Relaxed point defects in AsSbGa2 (P-4m2)

Each is one defect in a periodic cell, named by the atoms that it adds and removes. Nearby atoms may have rearranged, and its site needn't be the most stable one. Unless it was free, the lattice is the bulk crystal's, which may come from another functional.

One interstitial As atom (As13Ga24Sb12, charge -2, atomic moments summing to 0.5 μB), loosely relaxed in r2SCAN+rVV10:
49
Lattice="-4.1585 -8.317 -5.8782 4.1585 -8.317 5.8782 -8.317 4.1585 5.8782" pbc="T T T"
Ga -4.253 -7.831 -3.526
Sb -6.243 -6.188 -3.005
Sb -2.163 -10.283 -2.908
As -5.19 -9.801 -1.909
Ga -2.109 -4.172 -1.472
Ga -6.275 -4.115 -1.49
Ga -1.942 -12.352 -1.294
Ga -1.978 -8.118 -1.341
Ga -6.426 -7.947 -1.102
As -4.218 -4.102 -0.139
As -4.07 -12.357 0.032
As -8.282 -4.076 -0.033
As -4.064 -7.987 0.083
As 0.034 -12.571 0.162
As -8.459 -8.2 0.167
Ga 0.257 -2.356 0.913
Ga -4.234 -1.934 1.09
Ga 0.044 -10.414 1.286
Ga -4.115 -10.186 1.281
Ga -8.298 -1.997 1.338
Ga 0.061 -6.249 1.395
Ga -8.367 -6.073 1.462
Ga -4.072 -5.988 1.452
Sb -2.049 -2.795 2.02
Sb -6.132 -2.058 2.831
Sb -10.485 -2.033 2.782
Sb -6.176 -10.262 2.912
Sb -2.048 -10.315 2.888
Sb -6.212 -6.15 2.954
Sb -2.014 -6.074 3.033
Sb 2.119 -6.146 3.014
Ga -2.117 -8.241 4.418
Ga -6.103 0.014 4.354
Ga -6.19 -12.352 4.469
Ga 2.102 -8.276 4.506
Ga -6.185 -4.076 4.51
Ga -6.317 -8.217 4.566
Ga -1.993 -3.897 4.58
As -8.202 -0.285 5.576
As -0.034 -8.145 5.767
As -8.27 4.032 5.819
As -4.149 -8.236 5.851
As -8.226 -4.129 5.908
As -4.119 -4.052 5.881
Ga -4.137 -6.164 7.221
Ga 0.018 -6.143 7.193
Ga -4.154 -2.021 7.296
Sb -6.223 -6.183 8.802
Sb -2.04 -6.138 8.784

One interstitial Sb atom (As12Ga24Sb13, charge +1), loosely relaxed in r2SCAN+rVV10:
49
Lattice="-4.1585 -8.317 -5.8782 4.1585 -8.317 5.8782 -8.317 4.1585 5.8782" pbc="T T T"
Sb -6.238 -6.189 -2.908
Ga -2.092 -8.377 -1.372
Ga -6.137 -8.283 -1.387
Ga -2.159 -12.511 -1.298
Ga -6.084 -4.148 -1.325
Ga -1.966 -4.261 -1.222
As -4.117 -8.304 0.024
As -0.016 -8.34 -0.023
As -8.207 -8.203 -0.042
As -4.061 -4.18 0.063
As -8.046 -4.119 0.121
Sb -12.052 -4.016 0.311
Ga -0.201 -10.428 1.229
Ga -4.179 -10.364 1.379
Ga -0.03 -6.338 1.384
Ga -8.235 -6.217 1.418
Ga -4.119 -6.249 1.407
Ga -4.163 -2.133 1.44
Ga -8.262 -2.029 1.416
Ga 0.019 -2.202 1.481
Ga 0.049 -14.217 1.559
Sb 1.834 -10.792 2.772
Sb -6.217 -10.387 2.964
Sb -2.122 -10.411 2.965
Sb -10.343 -6.309 2.982
Sb -6.179 -6.251 2.998
Sb -2.068 -6.249 3.006
Sb -10.319 -2.097 3.028
Sb -6.216 -2.075 3.026
Sb -2.074 -2.085 2.997
Ga 1.434 -8.821 4.354
Ga -6.22 -8.331 4.533
Ga -2.21 -8.344 4.536
Ga -6.224 -4.171 4.549
Ga -6.153 0.02 4.549
Ga -5.82 -12.444 4.552
Ga -2.128 -4.161 4.561
As -8.367 -8.292 5.788
As -4.185 -4.111 5.95
As -0.053 -4.14 5.925
As -4.204 -8.278 5.958
As -0.209 -8.344 6
As -8.205 -0.048 5.962
Ga -4.093 -1.93 7.174
Ga -0.02 -6.2 7.285
Ga -4.237 -6.168 7.354
Sb -6.181 -1.984 8.773
Sb -2.093 -6.209 8.89
As -4.709 -3.95 9.692

One interstitial Sb atom (As12Ga24Sb13, charge +3), relaxed in r2SCAN+rVV10:
49
Lattice="-4.1585 -8.317 -5.8782 4.1585 -8.317 5.8782 -8.317 4.1585 5.8782" pbc="T T T"
Sb -2.048 -10.421 -2.891
Sb -6.256 -6.203 -2.887
Sb -2.093 -6.242 -2.865
Ga -6.175 -8.287 -1.355
Ga -2.052 -12.47 -1.296
Ga -2.133 -8.344 -1.323
Ga -2.046 -4.19 -1.271
Ga -6.156 -4.133 -1.333
As -0.034 -8.335 0.003
As -8.281 -8.173 -0.037
As 0 -12.408 0.051
As -4.168 -8.32 0.072
As 0.022 -4.261 0.062
As -4.124 -4.156 0.054
Sb -0.059 -0.037 0.099
As -8.118 -4.137 0.178
Ga -4.128 -10.436 1.364
Ga -0.016 -10.341 1.379
Ga -0.033 -6.336 1.387
Ga -4.121 -6.236 1.401
Ga -4.179 -2.126 1.441
Ga -0.008 -14.376 1.466
Ga -8.254 -6.228 1.47
Ga 0.001 -2.324 1.512
Ga -8.298 -2.069 1.502
Sb -6.256 -10.371 2.948
Sb -2.072 -10.401 2.969
Sb -6.166 -6.243 3.015
Sb -2.072 -6.227 2.998
Sb 2.079 -6.233 2.967
Sb -6.212 -2.081 3.049
Sb -2.107 -2.07 3.006
Ga -2.16 -8.327 4.497
Ga -5.909 -12.472 4.649
Ga 1.703 -8.352 4.603
Ga -6.282 -8.31 4.577
Ga -6.248 -4.172 4.595
Ga -2.089 -4.15 4.552
Ga -6.244 0.005 4.586
As -4.192 -8.437 5.873
As -0.002 -4.158 5.877
As -0.232 -8.325 6.034
As -4.156 -4.133 5.973
Ga -4.15 -6.381 7.157
Ga -4.166 -1.888 7.153
Ga 0.013 -6.179 7.261
Sb -6.22 -6.287 8.839
Sb -2.086 -6.237 8.851
As -4.144 -4.131 9.056

One interstitial Sb atom (As12Ga24Sb13, charge -1), relaxed in r2SCAN+rVV10:
49
Lattice="-4.1585 -8.317 -5.8782 4.1585 -8.317 5.8782 -8.317 4.1585 5.8782" pbc="T T T"
Sb -6.226 -6.172 -2.961
Ga -2.17 -12.418 -1.484
Ga -2.065 -8.218 -1.498
Ga -6.162 -8.242 -1.36
Ga -5.959 -4.104 -1.4
Ga -1.87 -4.035 -1.285
As -4.168 -12.438 0.005
As -8.244 -8.264 0.029
As -4.065 -8.223 -0.04
As -7.943 -4.062 -0.009
As -3.962 -4.092 0.018
Sb -11.404 -3.788 0.607
Ga -0.087 -10.381 1.19
Ga -4.095 -10.306 1.272
Ga -8.281 -6.151 1.335
Ga 0.019 -14.115 1.417
Ga 0.052 -6.44 1.403
Ga -4.095 -6.169 1.359
Ga -0.163 -2.404 1.425
Ga -8.28 -2.007 1.365
Ga -4.16 -2.032 1.387
Sb 1.903 -10.418 2.829
Sb -6.137 -10.243 2.842
Sb -10.458 -6.169 2.823
Sb -2.051 -10.349 2.904
Sb -6.198 -6.142 2.92
Sb 2.106 -6.291 2.996
Sb -2.041 -6.211 2.963
Sb -2.135 -2.061 3.04
Sb -6.217 -1.977 2.971
Sb -10.34 -1.868 2.976
Ga -5.735 -12.229 4.415
Ga 1.759 -8.392 4.498
Ga -2.174 -8.29 4.509
Ga -6.227 -8.221 4.483
Ga -6.216 -4.076 4.499
Ga -2.106 -4.145 4.564
Ga -6.178 0.075 4.579
As -8.772 2.926 5.214
As -8.395 -8.182 5.701
As -8.33 -4.18 5.788
As -0.168 -8.26 5.947
As -4.197 -8.247 5.906
As -4.17 -4.135 5.913
As -8.207 -0.26 5.976
Ga -4.214 -6.174 7.316
Ga -0.09 -6.172 7.309
Ga -4.137 -2.057 7.266
Sb -2.137 -6.1 8.952

One interstitial Sb atom (As12Ga24Sb13, charge -3), loosely relaxed in r2SCAN+rVV10:
49
Lattice="-4.1585 -8.317 -5.8782 4.1585 -8.317 5.8782 -8.317 4.1585 5.8782" pbc="T T T"
Sb -2.252 -5.961 -2.976
Sb -6.168 -6.24 -2.915
Ga -2.084 -12.339 -1.49
Ga -1.998 -8.105 -1.497
Ga -5.915 -4.162 -1.354
Ga -6.125 -8.281 -1.321
Ga -1.823 -4.028 -1.318
As -0.063 -12.442 -0.083
As -4.103 -12.525 0.037
As -4.012 -8.293 -0.01
As -7.913 -4.07 0.025
As -8.2 -8.29 0.053
As -3.915 -4.14 0.062
Ga -0.901 -14.69 0.541
Sb -11.31 -3.746 0.696
Ga 0.046 -10.491 1.308
Ga -4.042 -10.389 1.294
Ga 0.081 -6.519 1.394
Ga -8.256 -6.161 1.351
Ga -4.069 -6.239 1.395
Ga -4.166 -2.099 1.435
Ga -0.112 -2.489 1.509
Ga -8.367 -2.024 1.477
Sb -6.105 -10.279 2.848
Sb -2.007 -10.408 2.941
Sb -10.425 -6.092 2.852
Sb 1.951 -10.201 3.035
Sb -2 -6.288 3.001
Sb -6.175 -6.189 2.959
Sb -6.234 -2.016 3.025
Sb -2.122 -2.133 3.095
Ga -5.724 -12.258 4.45
Ga -6.253 -8.273 4.534
Ga -2.147 -8.361 4.568
Ga -2.058 -4.225 4.619
Ga -6.188 -4.121 4.552
Ga -6.152 0.043 4.633
Ga 2.019 -7.974 4.965
As -8.684 2.853 5.324
As -8.299 -4.303 5.835
As -4.193 -8.287 5.94
As -0.159 -8.322 6.017
As -4.132 -4.194 5.956
As -8.199 -0.315 6.003
Ga -4.118 -2.082 7.264
Ga -4.265 -6.233 7.384
Ga -0.094 -6.25 7.428
Sb -6.187 -2.076 8.827
Sb -2.163 -6.13 9.01

One interstitial Sb atom (As12Ga24Sb13, charge +2, atomic moments summing to 0.6 μB), loosely relaxed in r2SCAN+rVV10:
49
Lattice="-4.1585 -8.317 -5.8782 4.1585 -8.317 5.8782 -8.317 4.1585 5.8782" pbc="T T T"
Sb -2.054 -10.461 -2.892
Sb -2.082 -6.256 -2.895
Sb -6.257 -6.189 -2.882
Ga -2.098 -8.351 -1.365
Ga -2.081 -12.523 -1.315
Ga -6.184 -8.278 -1.348
Ga -2.072 -4.221 -1.284
Ga -6.173 -4.123 -1.316
As -0.007 -12.453 -0.004
As -4.162 -12.429 0.019
As -0.03 -8.369 0.008
As -4.131 -8.268 0.025
As -8.271 -8.228 0.007
As 0.01 -4.281 0.052
As -4.133 -4.135 0.068
Sb -0.073 -0.067 0.102
As -8.154 -4.143 0.168
Ga -4.083 -10.342 1.346
Ga -0.013 -14.394 1.45
Ga -0.045 -10.419 1.35
Ga -0.018 -6.353 1.385
Ga -4.126 -6.215 1.408
Ga -4.179 -2.09 1.449
Ga -8.262 -6.24 1.459
Ga -0.005 -2.342 1.504
Ga -8.289 -2.058 1.474
Sb -6.147 -10.291 2.934
Sb 2.014 -10.512 2.954
Sb -2.061 -10.391 2.972
Sb 2.078 -6.296 2.971
Sb -6.178 -6.188 3.015
Sb -2.065 -6.219 2.996
Sb -2.103 -2.068 3.014
Sb -6.22 -2.047 3.052
Ga -6.255 -8.268 4.542
Ga -2.152 -8.314 4.505
Ga -5.906 -12.353 4.567
Ga 1.686 -8.436 4.582
Ga -6.233 -4.132 4.605
Ga -2.097 -4.146 4.569
Ga -6.229 0.029 4.607
As -4.191 -8.411 5.868
As -0.23 -8.285 6.047
As -4.152 -4.148 5.996
Ga -4.199 -6.384 7.206
Ga -4.107 -1.952 7.244
Ga -0.002 -6.139 7.276
Sb -2.097 -6.216 8.877
As -4.152 -4.231 9.139

One interstitial Sb atom (As12Ga24Sb13, charge -2, atomic moments summing to 0.5 μB), loosely relaxed in r2SCAN+rVV10:
49
Lattice="-4.1585 -8.317 -5.8782 4.1585 -8.317 5.8782 -8.317 4.1585 5.8782" pbc="T T T"
Sb -2.267 -5.969 -3.034
Sb -6.204 -6.231 -2.922
Ga -2.102 -12.329 -1.486
Ga -2.025 -8.105 -1.513
Ga -5.892 -4.145 -1.373
Ga -6.142 -8.285 -1.322
Ga -1.828 -4.072 -1.307
As -0.075 -12.426 -0.094
As -4.112 -12.506 0.04
As -4.027 -8.275 -0.02
As -7.885 -4.092 0.018
As -8.212 -8.309 0.069
As -3.912 -4.145 0.06
Ga -0.769 -14.668 0.636
Sb -11.262 -3.803 0.671
Ga 0.016 -10.462 1.315
Ga -4.051 -10.366 1.289
Ga 0.069 -6.528 1.418
Ga -8.247 -6.179 1.357
Ga -4.082 -6.235 1.397
Ga -4.169 -2.094 1.434
Ga -0.141 -2.492 1.492
Ga -8.351 -2.036 1.46
Sb -10.436 -6.097 2.829
Sb -2.025 -10.386 2.947
Sb -6.1 -10.276 2.86
Sb 1.957 -10.237 3.046
Sb -2.015 -6.27 2.999
Sb -6.178 -6.192 2.971
Sb -6.235 -2.023 3.022
Sb -2.131 -2.124 3.089
Ga -5.667 -12.262 4.421
Ga -6.243 -8.275 4.543
Ga -2.151 -8.331 4.568
Ga -2.062 -4.21 4.617
Ga -6.192 -4.122 4.554
Ga -6.149 0.033 4.631
Ga 2.027 -7.998 4.969
As -8.69 2.85 5.29
As -8.312 -4.285 5.825
As -4.192 -8.285 5.955
As -0.156 -8.302 6.022
As -4.136 -4.192 5.958
As -8.195 -0.328 6.002
Ga -4.111 -2.102 7.291
Ga -4.254 -6.219 7.386
Ga -0.111 -6.231 7.416
Sb -6.192 -2.082 8.865
Sb -2.16 -6.135 9.013

Sb in place of one Ga atom (As24Ga47Sb25, charge +2), relaxed in r2SCAN+rVV10:
96
Lattice="8.317 0 -11.7564 4.1585 12.4755 -5.8782 8.317 4.1585 11.7564" pbc="T T T"
Ga 10.406 8.321 -13.109
Ga 10.406 12.412 -13.08
Ga 14.547 12.411 -13.074
As 12.479 8.32 -11.754
As 12.474 12.473 -11.733
Sb 8.315 2.076 -10.361
Ga 12.492 6.251 -10.383
Ga 8.328 10.399 -10.379
Ga 12.481 10.385 -10.371
Ga 16.627 14.554 -10.379
Ga 8.321 6.306 -10.348
Sb 10.412 6.252 -8.818
Sb 10.4 10.394 -8.815
Sb 14.557 10.395 -8.811
Sb 14.557 14.547 -8.812
Sb 10.569 2.081 -8.713
Ga 6.313 12.479 -7.291
Ga 6.247 4.235 -7.195
Ga 10.385 4.229 -7.195
Ga 6.245 8.322 -7.228
Ga 10.399 8.332 -7.231
Ga 14.553 8.32 -7.243
Ga 10.421 12.474 -7.249
Ga 14.553 12.472 -7.238
As 8.316 4.159 -5.851
As 12.483 4.154 -5.87
As 8.321 8.313 -5.877
As 12.478 8.318 -5.878
As 8.339 12.456 -5.884
As 12.48 12.471 -5.872
As 16.631 12.469 -5.88
Ga 4.181 2.08 -4.512
Ga 8.32 2.079 -4.489
Ga 4.167 6.236 -4.497
Ga 12.463 6.247 -4.518
Ga 8.32 6.255 -4.495
Ga 4.166 10.333 -4.477
Ga 8.333 10.388 -4.508
Ga 12.474 10.396 -4.51
Ga 16.636 10.395 -4.515
Ga 16.62 14.542 -4.512
Ga 12.48 14.553 -4.516
Sb 14.558 6.238 -2.968
Sb 18.704 14.544 -2.951
Sb 6.241 2.079 -2.933
Sb 6.241 6.241 -2.936
Sb 10.399 6.237 -2.939
Sb 6.253 10.383 -2.943
Sb 10.401 10.4 -2.94
Sb 14.559 10.413 -2.944
Sb 18.709 10.41 -2.94
Sb 10.403 14.552 -2.934
Sb 14.55 14.555 -2.941
Ga 2.151 4.155 -1.406
Ga 6.257 4.166 -1.372
Ga 10.368 4.16 -1.376
Ga 14.474 4.164 -1.415
Ga 6.24 8.312 -1.354
Ga 10.365 8.323 -1.379
Ga 14.475 8.317 -1.413
Ga 10.392 12.472 -1.364
Ga 14.54 12.485 -1.363
As 16.628 8.437 -0.1
As 12.448 4.141 -0.007
As 4.179 4.174 -0.002
As 8.314 4.158 0.009
As 8.312 8.318 0.007
As 12.444 8.335 -0.01
As 8.323 12.471 0.013
As 12.469 12.477 0
As 16.629 12.489 -0.015
As 16.628 16.631 0.004
Ga 4.226 2.079 1.302
Ga 12.407 6.244 1.3
Ga 8.314 6.241 1.367
Ga 8.314 10.391 1.38
Ga 12.46 10.41 1.369
Ga 12.477 14.559 1.362
Sb 6.244 6.239 2.943
Sb 10.39 6.237 2.947
Sb 10.393 10.393 2.941
Sb 14.542 10.41 2.933
Sb 10.401 14.537 2.933
Sb 14.554 14.535 2.931
Sb 14.379 6.246 3.043
Ga 6.238 4.166 4.51
Ga 10.394 4.154 4.511
Ga 10.39 8.324 4.513
Ga 10.387 12.47 4.516
As 12.475 16.506 5.765
As 8.316 4.153 5.873
As 8.314 8.319 5.875
As 12.465 8.315 5.883
As 12.472 12.453 5.867
Ga 8.323 6.239 7.222
Sb 10.399 6.236 8.791

One Sb vacancy (As24Ga48Sb23, charge +3), relaxed in r2SCAN+rVV10:
95
Lattice="8.317 0 -11.7564 4.1585 12.4755 -5.8782 8.317 4.1585 11.7564" pbc="T T T"
Ga 10.389 8.294 -13.131
Ga 10.387 12.428 -13.135
Ga 14.555 12.199 -12.861
As 12.47 8.32 -11.772
As 12.432 12.493 -11.712
Ga 8.057 2.071 -10.671
Ga 8.284 6.238 -10.403
Ga 12.543 6.249 -10.396
Ga 8.323 10.382 -10.424
Ga 12.484 10.363 -10.361
Ga 16.623 14.556 -10.321
Sb 10.406 6.175 -8.889
Sb 6.319 2.074 -8.772
Sb 10.381 10.358 -8.83
Sb 14.543 10.399 -8.793
Sb 14.556 14.557 -8.771
Ga 6.227 4.2 -7.257
Ga 6.225 8.327 -7.251
Ga 6.239 12.471 -7.329
Ga 10.43 12.461 -7.272
Ga 10.39 8.275 -7.243
Ga 14.547 8.323 -7.229
Ga 14.545 12.474 -7.217
Ga 10.397 4.433 -6.987
As 8.304 8.302 -5.893
As 12.461 8.301 -5.885
As 8.296 12.431 -5.935
As 12.457 12.467 -5.87
As 16.628 12.468 -5.881
As 8.275 4.145 -5.835
As 12.507 4.144 -5.828
Ga 4.163 2.072 -4.548
Ga 4.149 6.233 -4.534
Ga 8.309 6.27 -4.476
Ga 12.448 6.273 -4.471
Ga 4.102 10.375 -4.521
Ga 8.348 10.377 -4.519
Ga 12.458 10.386 -4.523
Ga 16.622 10.388 -4.533
Ga 16.592 14.542 -4.516
Ga 12.416 14.552 -4.513
Ga 8.334 2.085 -4.445
Sb 14.554 6.226 -2.957
Sb 6.222 10.446 -2.996
Sb 14.546 10.399 -2.971
Sb 6.215 2.078 -2.949
Sb 10.376 6.237 -2.912
Sb 6.21 6.267 -2.94
Sb 10.397 10.373 -2.94
Sb 14.504 14.547 -2.947
Sb 18.677 14.524 -2.947
Ga 2.077 4.148 -1.451
Ga 6.269 4.17 -1.385
Ga 14.517 4.152 -1.397
Ga 14.515 8.322 -1.415
Ga 10.402 12.427 -1.36
Ga 14.542 12.464 -1.383
Ga 10.391 4.17 -1.334
Ga 10.397 8.317 -1.345
Ga 6.247 8.354 -1.347
As 16.644 8.348 -0.073
As 12.48 4.147 0.011
As 4.13 4.19 -0.048
As 8.303 4.159 0.017
As 8.322 8.326 0.009
As 12.488 8.313 0
As 12.475 12.464 -0.007
As 16.629 12.455 -0.025
As 16.633 16.622 -0.021
As 8.352 12.483 0.058
Ga 4.426 2.073 1.107
Ga 12.482 14.55 1.341
Ga 8.354 6.246 1.365
Ga 12.529 6.237 1.353
Ga 8.313 10.365 1.419
Ga 12.47 10.392 1.359
Sb 10.444 6.234 2.926
Sb 6.274 6.259 2.939
Sb 10.41 10.391 2.945
Sb 14.546 10.412 2.928
Sb 10.422 14.538 2.931
Sb 14.564 14.53 2.898
Sb 6.161 2.075 3.004
Ga 6.244 4.206 4.516
Ga 10.395 4.158 4.49
Ga 10.392 8.306 4.503
Ga 10.383 12.47 4.513
As 12.494 16.577 5.815
As 8.321 4.151 5.863
As 8.315 8.309 5.865
As 12.476 8.309 5.863
As 12.47 12.465 5.862
Ga 8.299 6.235 7.215
Sb 10.394 6.226 8.76
Sb 10.389 10.399 8.781

Ga in place of one As atom (As23Ga49Sb24, charge -2), relaxed in r2SCAN+rVV10:
96
Lattice="8.317 0 -11.7564 4.1585 12.4755 -5.8782 8.317 4.1585 11.7564" pbc="T T T"
Sb 10.425 10.366 -14.689
Ga 10.39 12.477 -13.154
Ga 14.539 12.468 -13.16
Ga 10.374 8.319 -13.11
As 12.472 8.309 -11.752
As 8.325 12.474 -11.762
As 12.469 12.473 -11.766
As 8.317 4.172 -11.733
Ga 8.32 2.028 -10.46
Ga 8.313 6.243 -10.396
Ga 12.47 6.232 -10.38
Ga 8.295 10.393 -10.403
Ga 12.471 10.4 -10.386
Ga 16.648 14.533 -10.403
Sb 6.271 2.099 -8.822
Sb 10.365 2.1 -8.813
Sb 6.242 6.243 -8.815
Sb 10.39 6.233 -8.81
Sb 6.254 10.434 -8.813
Sb 10.382 10.408 -8.827
Sb 14.558 10.398 -8.82
Ga 6.216 8.342 -7.254
Ga 10.371 8.332 -7.254
Ga 6.222 4.158 -7.245
Ga 10.416 4.151 -7.226
Ga 14.552 8.325 -7.236
Ga 6.181 12.496 -7.173
Ga 10.416 12.482 -7.226
Ga 14.579 12.483 -7.24
As 8.314 4.158 -5.878
As 12.485 4.169 -5.853
As 4.16 8.298 -5.858
As 8.3 8.325 -5.874
As 12.453 8.337 -5.897
Ga 4.157 12.47 -5.874
As 8.34 12.477 -5.899
As 12.502 12.479 -5.877
As 16.655 12.482 -5.881
Ga 4.15 10.447 -4.578
Ga 4.153 2.092 -4.535
Ga 8.319 2.076 -4.506
Ga 4.147 6.228 -4.524
Ga 8.317 6.244 -4.504
Ga 12.491 6.271 -4.511
Ga 8.292 10.419 -4.5
Ga 12.478 10.403 -4.504
Ga 16.641 10.406 -4.508
Ga 12.476 14.554 -4.493
Ga 16.655 14.569 -4.498
Sb 2.108 2.054 -2.953
Sb 6.231 2.078 -2.945
Sb 10.406 2.083 -2.943
Sb 2.083 6.236 -2.932
Sb 6.228 6.242 -2.939
Sb 10.402 6.232 -2.938
Sb 14.536 6.21 -2.937
Sb 6.201 10.362 -2.941
Sb 10.389 10.387 -2.942
Sb 14.557 10.383 -2.938
Sb 10.389 14.549 -2.93
Sb 14.561 14.547 -2.933
Ga 2.052 4.141 -1.377
Ga 6.205 4.161 -1.365
Ga 10.408 8.311 -1.356
Ga 14.574 8.296 -1.365
Ga 10.392 12.467 -1.358
Ga 14.55 12.467 -1.359
Ga 10.366 4.158 -1.344
Ga 14.604 4.157 -1.294
Ga 6.255 8.324 -1.347
As 4.133 4.146 0.007
As 8.278 4.148 0.004
As 12.446 4.15 -0.023
As 8.331 8.294 0.017
As 12.487 8.302 0.005
As 8.292 12.458 -0.023
As 12.47 12.474 0.011
As 16.626 12.469 0.009
Ga 4.139 2.062 1.384
Ga 8.318 6.224 1.387
Ga 12.496 6.213 1.376
Ga 8.323 10.394 1.365
Ga 12.48 10.388 1.372
Ga 12.474 14.553 1.401
Sb 10.402 6.227 2.941
Sb 10.395 10.401 2.939
Sb 10.371 14.581 2.935
Sb 6.233 6.233 2.952
Ga 6.242 4.154 4.531
Ga 10.398 4.154 4.525
Ga 10.389 8.317 4.511
Ga 10.424 12.497 4.504
As 8.319 4.154 5.891
As 8.313 8.313 5.887
As 12.471 8.319 5.869
Ga 8.317 6.238 7.277

Ga in place of one Sb atom (As24Ga49Sb23, charge -2), relaxed in r2SCAN+rVV10:
96
Lattice="8.317 0 -11.7564 4.1585 12.4755 -5.8782 8.317 4.1585 11.7564" pbc="T T T"
Sb 10.394 6.236 -14.693
Sb 10.405 10.411 -14.697
Ga 14.539 12.664 -13.247
Ga 10.396 8.33 -13.124
Ga 10.399 12.504 -13.115
As 8.316 8.319 -11.754
As 12.474 8.318 -11.753
As 12.486 12.468 -11.778
As 8.308 0.02 -11.729
As 8.314 4.139 -11.727
Ga 8.339 6.233 -10.389
Ga 12.449 6.233 -10.394
Ga 8.316 10.399 -10.38
Ga 12.46 10.414 -10.402
Ga 16.637 14.55 -10.43
Ga 8.5 2.079 -10.264
Sb 6.266 2.075 -8.851
Ga 10.393 2.076 -8.82
Sb 6.245 6.222 -8.82
Sb 10.396 6.203 -8.795
Sb 6.236 10.401 -8.809
Sb 10.396 10.392 -8.813
Sb 14.552 10.393 -8.83
Ga 10.391 3.973 -7.377
Ga 10.385 8.302 -7.257
Ga 14.545 8.315 -7.251
Ga 14.541 12.484 -7.257
Ga 6.243 4.131 -7.242
Ga 6.234 8.309 -7.248
Ga 6.234 12.471 -7.205
Ga 10.361 12.477 -7.238
As 4.154 0.002 -5.872
As 4.158 4.151 -5.873
As 8.336 4.154 -5.91
As 12.449 4.158 -5.909
As 8.312 8.313 -5.876
As 12.467 8.312 -5.878
As 12.463 12.479 -5.885
As 16.625 12.477 -5.885
As 8.314 12.498 -5.846
Ga 4.151 2.079 -4.489
Ga 8.303 2.08 -4.542
Ga 4.159 6.237 -4.506
Ga 8.309 6.217 -4.531
Ga 12.492 6.217 -4.521
Ga 4.182 10.406 -4.511
Ga 8.292 10.404 -4.514
Ga 12.467 10.4 -4.512
Ga 16.634 10.401 -4.506
Ga 12.463 14.556 -4.493
Ga 16.642 14.56 -4.505
Sb 10.395 2.079 -2.965
Sb 10.398 6.234 -2.955
Sb 2.074 2.081 -2.913
Sb 6.244 2.082 -2.937
Sb 6.244 6.238 -2.944
Sb 14.555 6.239 -2.925
Sb 6.237 10.433 -2.915
Sb 10.387 10.401 -2.941
Sb 14.548 10.394 -2.942
Sb 14.559 14.555 -2.938
Ga 14.573 4.149 -1.354
Ga 6.212 4.167 -1.36
Ga 10.391 4.154 -1.375
Ga 6.225 8.334 -1.386
Ga 10.393 8.317 -1.372
Ga 10.377 12.501 -1.367
Ga 14.554 12.478 -1.36
Ga 2.075 4.174 -1.332
Ga 14.576 8.325 -1.347
As 4.16 4.141 0.02
As 8.31 4.152 -0.005
As 12.473 4.159 -0.006
As 8.308 8.314 -0.006
As 12.473 8.314 -0.001
As 8.285 12.464 -0.034
As 12.468 12.473 -0.004
Ga 8.306 6.238 1.369
Ga 12.483 6.238 1.384
Ga 8.323 10.413 1.352
Ga 12.481 10.398 1.375
Ga 12.476 14.552 1.377
Ga 3.966 2.093 1.49
Sb 6.201 2.078 2.906
Sb 6.225 6.226 2.937
Sb 10.388 6.235 2.939
Sb 10.393 10.389 2.942
Sb 10.381 14.554 2.929
Ga 6.224 4.135 4.513
Ga 10.393 4.16 4.523
Ga 10.396 8.315 4.523
Ga 10.395 12.48 4.51
As 8.31 4.156 5.881
As 8.308 8.313 5.881
As 12.471 12.473 5.88
Ga 8.32 6.235 7.263
